Relaxed structures from a DFT study of F on O's site in a stack of orthorhombic Hf0.5Zr0.5O2 between TiN(111) electrodes with 5.6 more O per nm²

They can include metastable forms and reference structures, such as a clean host or a free molecule. Learned potentials proposed many of the starting structures, and made any amorphous part.

A periodic cell (FHf36N60O161Ti80Zr36, net moment 1 μB), relaxed in r2SCAN:
374
Lattice="15.1531 0 0 0 10.5307 0 -0.4786 1.3889 25.1728" pbc="T T T"
Ti 1.701 2.495 0.03
Ti 7.679 2.532 0.009
Ti 4.649 2.571 0.009
Ti 9.147 5.082 0.03
Ti 12.259 5.252 0.009
Ti 1.669 7.77 0.04
Ti 4.633 7.848 0.001
Ti 7.713 7.804 0.002
Ti 10.713 7.822 0.024
Ti 9.171 10.348 0.035
Ti 3.153 10.373 0.043
Ti 3.192 5.125 0.065
N 12.232 3.46 0.998
N 1.646 0.772 1.132
N 4.663 0.794 1.115
N 7.676 0.782 1.123
N 10.701 0.778 1.095
N 13.759 0.844 1.051
N 0.163 3.436 1.079
N 6.171 3.438 1.112
N 1.637 6.031 1.121
N 10.72 6.02 1.072
N 4.669 6.078 1.134
N 7.677 6.051 1.123
N 13.763 6.091 1.088
N 0.118 8.705 1.081
N 6.178 8.702 1.102
N 12.252 8.725 1.085
N 3.168 3.405 1.165
N 9.173 3.38 1.162
N 9.201 8.647 1.155
N 3.151 8.666 1.163
Ti 13.767 4.321 2.241
Ti 0.103 1.674 2.28
Ti 3.142 1.668 2.304
Ti 6.171 1.678 2.302
Ti 9.203 1.661 2.293
Ti 12.261 1.702 2.25
Ti 1.641 4.3 2.295
Ti 4.676 4.296 2.327
Ti 7.674 4.285 2.322
Ti 10.712 4.283 2.271
Ti 0.095 6.94 2.285
Ti 3.169 6.947 2.323
Ti 6.173 6.942 2.296
Ti 9.203 6.934 2.297
Ti 12.26 6.962 2.288
Ti 1.641 9.569 2.294
Ti 4.664 9.56 2.312
Ti 7.687 9.554 2.313
Ti 10.717 9.566 2.281
Ti 13.756 9.601 2.268
N 1.625 2.554 3.539
N 10.729 2.555 3.523
N 13.757 2.567 3.509
N 0.111 5.19 3.524
N 9.203 5.171 3.542
N 12.246 5.195 3.506
N 1.62 7.816 3.537
N 10.733 7.816 3.531
N 13.757 7.831 3.523
N 9.199 10.44 3.541
N 0.111 10.46 3.528
N 12.247 10.472 3.506
N 4.664 2.54 3.562
N 7.687 2.536 3.562
N 3.146 5.186 3.554
N 6.172 5.172 3.56
N 4.664 7.809 3.565
N 7.689 7.799 3.558
N 6.171 10.436 3.553
N 3.148 10.45 3.551
Ti 1.615 0.809 4.786
Ti 4.665 0.788 4.805
Ti 7.675 0.776 4.797
Ti 10.724 0.81 4.767
Ti 13.755 0.801 4.77
Ti 0.105 3.447 4.773
Ti 3.14 3.432 4.799
Ti 6.183 3.405 4.821
Ti 9.21 3.436 4.792
Ti 12.253 3.453 4.755
Ti 7.674 6.035 4.806
Ti 1.615 6.071 4.787
Ti 4.667 6.051 4.808
Ti 10.72 6.061 4.771
Ti 13.759 6.061 4.782
Ti 0.106 8.708 4.779
Ti 3.135 8.698 4.797
Ti 6.176 8.667 4.806
Ti 9.207 8.695 4.777
Ti 12.255 8.717 4.759
N 12.243 1.707 5.944
N 10.731 4.346 5.932
N 10.733 9.618 5.912
N 6.165 1.629 6.018
N 0.116 1.681 5.984
N 3.141 1.702 5.957
N 9.216 1.674 5.959
N 1.617 4.33 5.953
N 4.645 4.297 5.982
N 7.698 4.263 6.016
N 13.749 4.318 5.967
N 0.115 6.947 5.983
N 6.16 6.888 6.016
N 9.218 6.929 5.96
N 3.143 6.968 5.965
N 12.242 6.97 5.95
N 7.692 9.536 5.995
N 1.62 9.598 5.954
N 4.639 9.562 5.97
N 13.747 9.591 5.965
Ti 10.736 2.617 7.026
Ti 3.113 5.224 7.049
Ti 12.21 5.208 7.03
Ti 10.728 7.908 7.013
Ti 3.118 10.496 7.048
Ti 9.234 10.451 7.047
Ti 12.202 10.478 7.033
Ti 7.692 2.474 7.093
Ti 1.667 2.594 7.053
Ti 4.64 2.574 7.086
Ti 13.749 2.579 7.062
Ti 6.169 5.099 7.105
Ti 0.116 5.19 7.076
Ti 9.223 5.191 7.068
Ti 4.649 7.849 7.083
Ti 7.694 7.754 7.073
Ti 1.655 7.859 7.054
Ti 13.748 7.851 7.067
Ti 0.115 10.447 7.077
Ti 6.157 10.359 7.094
O 10.736 0.883 8.233
O 10.737 6.171 8.238
O 1.601 0.863 8.328
O 3.149 3.513 8.288
O 12.275 3.507 8.338
O 1.599 6.129 8.331
O 9.226 8.652 8.308
O 3.15 8.777 8.281
O 12.263 8.795 8.317
O 4.55 0.658 8.511
O 7.523 0.672 8.465
O 13.941 0.785 8.525
O 6.272 3.257 8.452
O 9.313 3.307 8.476
O -0.057 3.418 8.529
O 4.555 5.938 8.503
O 7.556 5.921 8.473
O 13.924 6.047 8.54
O 6.29 8.549 8.461
O -0.056 8.679 8.533
Hf 0.455 1.766 9.806
Hf 13.437 4.389 9.836
Hf 0.47 7.046 9.812
Hf 8.064 9.554 9.814
Hf 5.852 1.605 9.874
Hf 8.107 4.247 9.895
Hf 5.848 6.855 9.861
Hf 13.396 9.665 9.861
Hf 10.641 1.893 10.011
Hf 3.3 4.582 10.045
Hf 10.674 7.108 10.017
Hf 3.31 9.848 10.035
O 1.844 3.166 10.648
O 9.281 11.09 10.63
O 12.063 11.05 10.644
O 9.302 5.741 10.696
O 12.058 5.731 10.733
O 1.864 8.435 10.655
O 4.608 3.144 10.782
O 6.651 5.244 10.836
O 4.62 8.422 10.78
O 12.111 8.364 10.848
O 1.906 0.626 10.876
O 7.213 2.67 10.872
O 12.024 3.211 10.892
O 1.907 5.895 10.879
O 7.186 7.98 10.874
O 9.57 8.583 10.877
O 6.733 10.589 10.945
O 14.514 3.155 11.148
O 14.577 5.794 11.14
O 14.571 11.047 11.139
O 4.449 0.669 11.245
O 4.439 5.95 11.237
O 14.56 8.443 11.185
O 9.505 3.277 11.275
Zr 3.088 2.109 12.102
Zr 3.107 7.379 12.109
Zr 13.029 1.835 12.165
Zr 0.918 4.537 12.192
Zr 10.816 4.654 12.191
Zr 13.121 7.18 12.209
Zr 0.916 9.808 12.195
Zr 8.39 1.608 12.348
Zr 8.457 7.319 12.34
Zr 10.534 9.925 12.324
Zr 5.565 4.341 12.392
Zr 5.506 9.619 12.44
O 10.479 6.764 12.496
O 6.868 3.097 13.444
O 11.835 3.126 13.408
O 12.434 5.599 13.382
O 7.214 5.735 13.39
O 2.163 5.834 13.446
O 12.301 10.933 13.42
O 1.674 3.055 13.452
O 1.682 8.324 13.456
O 6.886 8.341 13.469
O 11.934 8.42 13.463
O 7.048 10.983 13.501
O 2.135 11.099 13.455
O 4.326 2.651 13.7
O 4.36 7.92 13.701
O 14.226 2.41 13.883
O -0.166 5.052 13.942
O 14.259 7.693 13.914
O -0.215 10.34 13.91
O 9.906 4.976 14.078
O 4.777 5.226 14.061
O 4.714 10.507 14.104
O 9.128 2.375 14.171
O 10.042 10.203 14.433
F 9.013 7.521 14.524
Hf 11.022 6.77 14.639
Hf 0.746 1.548 14.724
Hf 10.906 1.548 14.676
Hf 5.854 1.633 14.745
Hf 13.279 4.129 14.659
Hf 3.08 4.228 14.653
Hf 8.15 4.193 14.721
Hf 0.767 6.812 14.725
Hf 5.937 6.848 14.695
Hf 3.059 9.484 14.678
Hf 8.163 9.543 14.72
Hf 13.237 9.476 14.689
O 11.895 2.978 15.921
O 12.284 5.606 15.862
O 11.877 8.227 15.93
O 1.8 2.941 15.957
O 6.802 3.012 16.002
O 2.149 5.571 15.977
O 7.203 5.626 15.962
O 1.798 8.199 15.973
O 6.811 8.274 15.989
O 2.13 10.837 15.989
O 7.201 10.928 15.981
O 12.305 10.882 15.967
O 4.16 3.689 16.406
O 14.275 3.663 16.449
O 4.15 8.966 16.433
O -0.226 1.042 16.5
O 4.83 1.106 16.527
O -0.223 6.306 16.49
O 4.84 6.371 16.485
O 9.959 6.364 16.51
O 14.28 8.946 16.453
O 9.957 1.159 16.62
O 9.136 3.743 16.55
O 9.101 9.029 16.632
Zr 13.223 1.912 17.222
Zr 10.867 4.567 17.167
Zr 13.246 7.207 17.2
Zr 5.817 9.832 17.245
Zr 10.845 9.849 17.189
Zr 3.149 1.939 17.281
Zr 8.219 1.953 17.266
Zr 0.767 4.55 17.257
Zr 5.799 4.583 17.255
Zr 3.177 7.2 17.268
Zr 8.249 7.207 17.252
Zr 0.756 9.822 17.292
O 12.25 5.818 18.426
O 11.853 3.182 18.474
O 7.178 5.863 18.531
O 11.866 8.457 18.472
O 7.186 11.113 18.538
O 12.243 11.092 18.543
O 1.787 3.236 18.571
O 6.822 3.239 18.579
O 2.13 5.861 18.566
O 1.801 8.501 18.58
O 6.807 8.493 18.587
O 2.118 11.141 18.589
O 14.279 2.519 18.962
O 4.169 2.565 19.041
O 9.861 5.13 18.952
O -0.267 5.167 18.995
O 4.755 5.184 18.999
O 4.177 7.823 19.036
O 9.193 7.766 19.044
O 14.274 7.822 18.955
O 4.768 10.445 19.005
O 9.874 10.384 19.046
O 9.178 2.504 19.068
O -0.26 10.42 19.056
Hf 13.186 4.252 19.694
Hf 10.919 6.879 19.704
Hf 0.732 1.649 19.816
Hf 5.847 1.64 19.765
Hf 10.872 1.626 19.755
Hf 3.117 4.281 19.83
Hf 8.231 4.28 19.791
Hf 0.738 6.906 19.758
Hf 5.852 6.907 19.773
Hf 3.154 9.54 19.825
Hf 8.207 9.515 19.792
Hf 13.183 9.51 19.753
O 12.226 5.609 20.949
O 11.847 2.979 21.04
O 11.83 8.242 21.034
O 7.142 5.58 21.086
O 7.154 10.851 21.082
O 12.229 10.922 21.14
O 1.713 2.976 21.17
O 6.771 2.982 21.188
O 2.105 5.62 21.172
O 1.7 8.246 21.174
O 6.809 8.217 21.214
O 2.148 10.867 21.18
O 9.762 6.264 21.319
O 14.213 3.635 21.367
O -0.31 6.34 21.414
O 4.766 6.28 21.427
O 14.165 8.96 21.444
O 4.787 11.549 21.437
O 9.787 11.541 21.438
O 9.221 3.642 21.487
O 9.218 8.894 21.513
O -0.287 11.544 21.534
O 4.134 3.641 21.552
O 4.144 8.877 21.555
Zr 8.224 1.928 22.231
Zr 10.837 9.811 22.226
Zr 3.176 1.918 22.264
Zr 13.275 2.044 22.325
Zr 10.866 4.67 22.277
Zr 3.162 7.121 22.299
Zr 8.251 7.09 22.277
Zr 0.617 9.787 22.255
Zr 0.487 4.681 22.35
Zr 5.717 4.662 22.373
Zr 5.725 9.904 22.37
Zr 13.271 7.213 22.46
O 11.732 6.235 23.317
O 14.06 5.46 23.603
O 11.824 3.178 23.738
O 11.817 8.736 23.75
O -0.312 2.998 23.839
O 9.574 5.325 23.803
O 7.015 5.802 23.772
O -0.293 8.374 23.829
O 7.153 11 23.785
O 5.692 3.186 23.909
O 1.421 5.678 23.931
O 4.196 5.715 23.864
O 5.691 8.47 23.927
O 1.19 10.886 23.94
O 4.187 10.968 23.864
O 13.287 11.14 23.886
O 8.629 2.855 24.006
O 2.7 2.963 23.974
O 8.684 8.18 23.994
O 2.685 8.263 23.963
O 10.202 10.883 23.966
Ti 13.364 3.997 25.071
Ti -0.354 6.596 25.104
Ti 13.283 9.243 25.106
Ti -0.323 11.874 25.144
Ti 11.748 11.866 25.147
Ti 10.152 3.911 25.163
Ti 5.666 6.589 25.164
Ti 5.687 11.849 25.151

A periodic cell (Hf36N60O162Ti80Zr36, net moment 0.9 μB), relaxed in HSE06:
374
Lattice="15.1531 0 0 0 10.5307 0 -0.4786 1.3889 25.1728" pbc="T T T"
Ti 10.676 2.459 0.029
Ti 10.772 7.768 0.033
Ti 12.259 10.43 0.023
Ti 7.685 2.415 0.08
Ti 1.723 2.501 0.083
Ti 3.225 5.068 0.08
Ti 9.218 5.066 0.054
Ti 12.317 5.186 0.069
Ti 7.706 7.7 0.058
Ti 1.702 7.783 0.089
Ti 3.196 10.321 0.061
Ti 9.237 10.345 0.076
N 1.679 0.734 1.129
N 10.749 0.748 1.146
N 4.714 0.762 1.131
N 13.768 0.846 1.088
N 0.195 3.444 1.099
N 6.196 3.411 1.125
N 12.25 3.441 1.052
N 1.671 6.004 1.119
N 4.715 6.047 1.147
N 10.775 5.992 1.098
N 0.137 8.693 1.087
N 6.207 8.678 1.122
N 12.288 8.695 1.097
N 7.75 0.724 1.174
N 9.188 3.339 1.183
N 3.19 3.388 1.204
N 7.756 5.994 1.156
N 13.781 6.077 1.186
N 9.221 8.608 1.158
N 3.167 8.651 1.2
Ti 6.262 1.607 2.335
Ti 9.248 1.637 2.306
Ti 0.159 1.662 2.287
Ti 3.181 1.674 2.279
Ti 12.273 1.716 2.262
Ti 1.702 4.317 2.322
Ti 7.678 4.316 2.319
Ti 10.728 4.294 2.273
Ti 13.825 4.306 2.255
Ti 0.152 6.923 2.312
Ti 6.266 6.883 2.324
Ti 9.26 6.901 2.294
Ti 3.223 6.957 2.295
Ti 12.281 6.973 2.286
Ti 4.677 9.46 2.344
Ti 1.716 9.584 2.335
Ti 7.697 9.583 2.334
Ti 10.749 9.569 2.272
Ti 13.801 9.586 2.252
Ti 4.699 4.202 2.367
N 1.672 2.544 3.533
N 10.761 2.519 3.536
N 13.787 2.558 3.51
N 0.16 5.175 3.533
N 12.273 5.178 3.522
N 1.664 7.805 3.53
N 10.767 7.785 3.535
N 13.79 7.822 3.523
N 0.157 10.44 3.523
N 12.285 10.452 3.512
N 4.708 2.518 3.569
N 7.722 2.502 3.57
N 6.2 5.131 3.574
N 9.217 5.146 3.561
N 3.193 5.162 3.557
N 4.71 7.787 3.579
N 7.727 7.769 3.566
N 3.191 10.425 3.555
N 6.201 10.394 3.569
N 9.222 10.404 3.561
Ti 10.754 0.75 4.785
Ti 1.627 0.787 4.796
Ti 4.677 0.772 4.769
Ti 13.799 0.779 4.766
Ti 0.13 3.417 4.776
Ti 3.187 3.378 4.839
Ti 9.274 3.392 4.788
Ti 12.292 3.41 4.773
Ti 1.634 6.049 4.804
Ti 4.68 6.035 4.765
Ti 7.699 5.98 4.849
Ti 10.749 6.013 4.787
Ti 13.801 6.039 4.789
Ti 3.178 8.642 4.841
Ti 9.269 8.643 4.787
Ti 0.118 8.69 4.779
Ti 12.296 8.676 4.78
Ti 7.7 0.708 4.858
Ti 6.241 3.362 4.851
Ti 6.234 8.629 4.852
N 0.151 1.689 5.946
N 3.171 1.674 5.92
N 12.265 1.701 5.925
N 1.671 4.327 5.941
N 10.761 4.317 5.899
N 13.775 4.318 5.947
N 3.183 6.942 5.928
N 0.16 6.959 5.949
N 12.267 6.965 5.932
N 1.67 9.594 5.946
N 10.76 9.584 5.894
N 13.774 9.59 5.941
N 6.183 1.595 6.012
N 9.248 1.631 5.965
N 7.759 4.239 6.014
N 4.699 4.278 5.98
N 6.19 6.854 6.01
N 9.251 6.893 5.967
N 4.696 9.547 5.972
N 7.76 9.504 6.014
Ti 1.705 2.58 7.007
Ti 10.756 2.605 7.001
Ti 13.796 2.573 7.028
Ti 0.151 5.201 7.045
Ti 3.181 5.235 7.019
Ti 12.216 5.209 6.987
Ti 1.708 7.84 7.016
Ti 13.805 7.843 7.03
Ti 10.761 7.878 7.004
Ti 0.15 10.467 7.039
Ti 3.194 10.505 7.019
Ti 12.225 10.479 6.982
Ti 4.669 2.506 7.107
Ti 7.726 2.465 7.071
Ti 6.192 5.069 7.114
Ti 9.271 5.149 7.096
Ti 7.733 7.737 7.072
Ti 4.688 7.784 7.104
Ti 6.194 10.339 7.108
Ti 9.276 10.411 7.099
O 1.627 0.869 8.316
O 10.756 0.858 8.257
O 3.175 3.491 8.273
O 12.308 3.499 8.303
O 1.63 6.13 8.322
O 10.753 6.138 8.268
O 3.173 8.76 8.272
O 12.317 8.778 8.28
O 4.555 0.623 8.532
O 7.527 0.585 8.518
O 13.988 0.775 8.521
O 6.367 3.199 8.511
O 9.359 3.25 8.514
O -0.048 3.402 8.521
O 7.521 5.84 8.508
O 4.55 5.885 8.528
O 13.998 6.038 8.533
O 6.375 8.476 8.521
O 9.362 8.506 8.508
O -0.052 8.672 8.534
Hf 0.469 1.758 9.775
Hf 13.456 4.395 9.768
Hf 0.465 7.018 9.783
Hf 13.458 9.653 9.759
Hf 5.874 1.532 9.884
Hf 8.038 4.167 9.869
Hf 5.86 6.79 9.883
Hf 8.019 9.433 9.851
Hf 10.614 1.921 10
Hf 3.297 4.559 10.021
Hf 10.583 7.172 10.021
Hf 3.304 9.823 10.022
O 12.077 5.766 10.622
O 12.088 11.058 10.634
O 1.837 3.159 10.659
O 9.245 5.726 10.725
O 1.837 8.425 10.661
O 4.604 3.117 10.788
O 4.613 8.391 10.793
O 12.015 8.502 10.813
O 9.302 11.045 10.757
O 1.907 0.612 10.867
O 7.241 2.546 10.921
O 12.017 3.232 10.85
O 6.635 5.15 10.892
O 1.899 5.874 10.87
O 7.238 7.79 10.922
O 6.681 10.441 10.932
O 14.504 3.168 11.127
O 14.496 8.425 11.137
O 14.574 11.058 11.129
O 9.49 3.284 11.248
O 14.566 5.803 11.151
O 9.442 8.618 11.188
O 4.437 0.656 11.254
O 4.423 5.927 11.253
Zr 13.04 1.901 12.146
Zr 3.071 2.109 12.094
Zr 10.858 4.684 12.089
Zr 3.074 7.377 12.098
Zr 10.849 10.006 12.06
Zr 0.897 4.546 12.179
Zr 13.033 7.193 12.158
Zr 0.902 9.813 12.172
O 10.663 6.796 12.256
Zr 8.455 1.683 12.411
Zr 5.445 4.331 12.422
Zr 8.466 7.007 12.414
Zr 5.437 9.615 12.441
O 1.649 3.06 13.441
O 6.864 3.13 13.446
O 11.83 3.197 13.396
O 12.386 5.639 13.382
O 2.107 5.849 13.433
O 7.073 5.775 13.412
O 1.647 8.333 13.448
O 6.886 8.399 13.427
O 11.903 8.532 13.406
O 7.024 11.03 13.448
O 12.284 10.978 13.418
O 2.092 11.107 13.441
O 4.315 2.672 13.685
O 9.644 5.21 13.742
O 4.329 7.943 13.685
O 9.595 10.544 13.654
O 14.187 2.439 13.872
O -0.2 5.059 13.919
O 14.193 7.698 13.866
O -0.245 10.352 13.875
O 9.214 2.581 14.064
O 4.698 5.25 14.079
O 9.204 7.873 14.104
O 4.674 10.521 14.098
Hf 10.902 1.601 14.616
Hf 10.924 6.867 14.568
Hf 0.705 1.562 14.711
Hf 5.818 1.638 14.735
Hf 3.018 4.243 14.66
Hf 8.091 4.25 14.718
Hf 13.25 4.183 14.673
Hf 0.71 6.827 14.707
Hf 5.842 6.894 14.72
Hf 3.006 9.505 14.675
Hf 8.086 9.535 14.724
Hf 13.242 9.485 14.689
O 11.862 2.953 15.906
O 12.167 5.594 15.86
O 11.856 8.22 15.896
O 12.167 10.853 15.929
O 1.755 2.946 15.963
O 6.79 3.001 16.002
O 2.071 5.581 15.975
O 7.112 5.63 15.966
O 1.76 8.205 15.974
O 6.8 8.271 15.987
O 2.054 10.844 15.985
O 7.108 10.905 15.985
O 9.808 6.353 16.334
O 14.825 1.031 16.448
O 9.794 1.074 16.366
O 4.124 3.71 16.396
O 14.237 3.676 16.45
O 14.837 6.304 16.443
O 14.256 8.947 16.43
O 4.121 8.978 16.407
O 4.756 1.129 16.504
O 9.15 3.737 16.46
O 4.766 6.398 16.483
O 9.145 9.028 16.477
Zr 13.19 1.943 17.227
Zr 10.812 4.613 17.172
Zr 8.214 7.227 17.246
Zr 13.197 7.226 17.194
Zr 10.799 9.868 17.232
Zr 3.109 1.98 17.292
Zr 8.188 1.97 17.251
Zr 0.71 4.584 17.27
Zr 5.736 4.61 17.269
Zr 3.12 7.234 17.284
Zr 0.705 9.851 17.304
Zr 5.736 9.872 17.265
O 12.171 5.883 18.422
O 11.82 3.248 18.462
O 7.119 5.927 18.517
O 11.84 8.508 18.459
O 7.127 11.182 18.531
O 12.165 11.153 18.527
O 1.75 3.293 18.571
O 6.8 3.298 18.571
O 2.062 5.916 18.566
O 1.765 8.557 18.587
O 6.783 8.557 18.568
O 2.056 11.195 18.577
O 14.24 2.562 18.934
O 9.762 5.225 18.872
O 14.24 7.87 18.921
O 4.138 2.621 19.015
O 9.184 2.574 18.975
O -0.333 5.223 18.968
O 4.696 5.234 18.972
O 4.146 7.882 19.007
O 9.191 7.854 18.96
O -0.324 10.478 19.021
O 4.709 10.501 18.982
O 9.779 10.476 18.963
Hf 13.141 4.297 19.713
Hf 10.868 6.923 19.738
Hf 0.689 1.694 19.823
Hf 5.805 1.697 19.776
Hf 10.83 1.688 19.78
Hf 8.191 4.322 19.808
Hf 0.675 6.949 19.785
Hf 5.805 6.952 19.772
Hf 13.149 9.543 19.769
Hf 3.12 9.583 19.846
Hf 8.149 9.565 19.807
Hf 3.075 4.328 19.851
O 12.124 5.613 20.938
O 11.845 2.997 21.041
O 11.802 8.284 21.018
O 7.07 5.604 21.076
O 7.08 10.881 21.088
O 12.178 10.954 21.138
O 1.714 3 21.158
O 6.774 3.001 21.173
O 2.042 5.662 21.175
O 6.796 8.239 21.178
O 1.68 8.282 21.195
O 2.099 10.901 21.174
O 14.213 3.657 21.35
O 9.673 6.269 21.311
O 4.696 6.307 21.398
O -0.387 6.37 21.41
O 14.158 8.989 21.427
O 9.708 11.547 21.407
O 4.716 11.585 21.414
O 9.225 3.641 21.451
O 4.12 3.671 21.548
O 9.195 8.909 21.478
O -0.321 11.571 21.527
O 4.126 8.905 21.554
Zr 10.797 9.849 22.226
Zr 3.139 1.972 22.26
Zr 8.179 1.952 22.252
Zr 13.269 2.095 22.339
Zr 10.823 4.713 22.323
Zr 8.186 7.141 22.28
Zr 3.131 7.158 22.302
Zr 0.588 9.828 22.273
Zr 5.673 4.732 22.418
Zr 0.424 4.752 22.39
Zr 5.665 9.982 22.426
Zr 13.239 7.304 22.55
O 11.687 6.311 23.341
O 14.061 5.533 23.621
O 11.908 8.868 23.649
O 11.862 3.228 23.723
O 7.003 5.875 23.728
O -0.277 3.069 23.833
O 9.579 5.273 23.837
O 4.229 5.71 23.838
O -0.223 8.411 23.812
O 4.232 10.954 23.846
O 7.136 11.049 23.771
O 5.745 3.215 23.888
O 1.465 5.662 23.928
O 5.733 8.492 23.906
O 1.243 10.88 23.933
O 13.34 11.228 23.895
O 8.66 2.822 24.013
O 2.751 2.942 24.006
O 2.74 8.24 23.997
O 8.717 8.155 23.986
O 10.224 10.884 23.978
Ti 13.382 4.007 25.078
Ti -0.38 6.642 25.12
Ti 5.711 6.652 25.142
Ti 13.307 9.135 25.092
Ti -0.316 11.874 25.139
Ti 5.737 11.903 25.136
Ti 4.195 3.993 25.166
Ti 4.173 9.264 25.167
